Relaxed point defects in ScNi6Ge4 (P-6m2)

Each is one defect in a periodic cell, named by the atoms that it adds and removes. Nearby atoms may have rearranged, and its site needn't be the most stable one. Unless it was free, the lattice is the bulk crystal's, which may come from another functional.

One interstitial C atom (CGe24Ni36Sc6), relaxed in r2SCAN with the lattice free:
67
Lattice="3.3963 -5.8534 -7.3205 -6.7673 0.0145 -7.3204 3.3714 5.8395 -7.3207" pbc="T T T"
Sc -0.053 0.017 -18.299
Ni -2.091 -1.19 -16.47
Ni 2.02 -1.173 -16.45
Ge -1.933 1.099 -16.461
Ni -0.028 2.384 -16.454
Ge -0.059 -2.239 -16.423
Ge 1.901 1.16 -16.404
Ni -1.355 -3.124 -14.638
Ni 1.295 -3.145 -14.628
Ge 3.357 -1.97 -14.632
Sc -0.024 -0.012 -14.633
Sc 6.753 -0.009 -14.644
Ni 3.371 0.41 -14.639
Ni -2.078 2.708 -14.638
Ge -1.474 -4.69 -12.854
Ni 0.008 2.359 -12.852
Ge -3.462 3.606 -12.873
Ni -3.399 -3.455 -12.807
Ge -0.016 -2.193 -12.796
Ni -2.075 -1.192 -12.805
Ni 2.053 -1.222 -12.795
Ni 4.676 -1.204 -12.823
Ge -1.901 1.094 -12.808
Ge 1.901 1.058 -12.82
Ge 4.837 1.089 -12.816
Ni -1.383 4.669 -12.827
Ni -0.055 -5.491 -10.975
Ni -1.336 -3.163 -10.97
Ni 1.302 -3.194 -10.977
Ge 3.371 -1.983 -10.983
Ge -3.377 -1.935 -10.973
Sc -0.013 0.001 -10.974
Ni 3.388 0.389 -10.981
Ni -3.362 0.462 -10.979
Ni 2.166 2.628 -10.978
Ni -4.709 2.731 -10.986
Ni 4.716 2.689 -10.976
Ni -2.052 2.787 -10.981
Ge 0.194 3.767 -10.978
C -1.571 4.786 -10.978
Ni 3.379 -3.482 -9.151
Ge -0.01 -2.195 -9.152
Ni -4.695 -1.174 -9.161
Ni 2.059 -1.228 -9.158
Ge -4.888 1.104 -9.16
Ge 1.486 -4.776 -9.148
Ni -2.069 -1.186 -9.146
Ge 1.902 1.047 -9.143
Ge -1.908 1.099 -9.146
Ni 0.004 2.35 -9.117
Ge 3.393 3.643 -9.136
Ni 1.32 4.631 -9.104
Ni 2.018 2.666 -7.351
Ni 1.319 -3.152 -7.329
Ni -1.312 -3.102 -7.285
Ge 3.364 -1.957 -7.318
Ge -3.395 -1.929 -7.324
Sc -0.012 -0.008 -7.318
Ni -3.409 0.444 -7.328
Ni 3.377 0.412 -7.306
Ge 0.032 -2.193 -5.493
Ni -2.045 -1.2 -5.518
Ni 2.081 -1.19 -5.478
Ge -1.918 1.081 -5.49
Ge 1.883 1.084 -5.483
Ni -0.02 2.363 -5.49
Sc -0.02 -0.012 -3.662
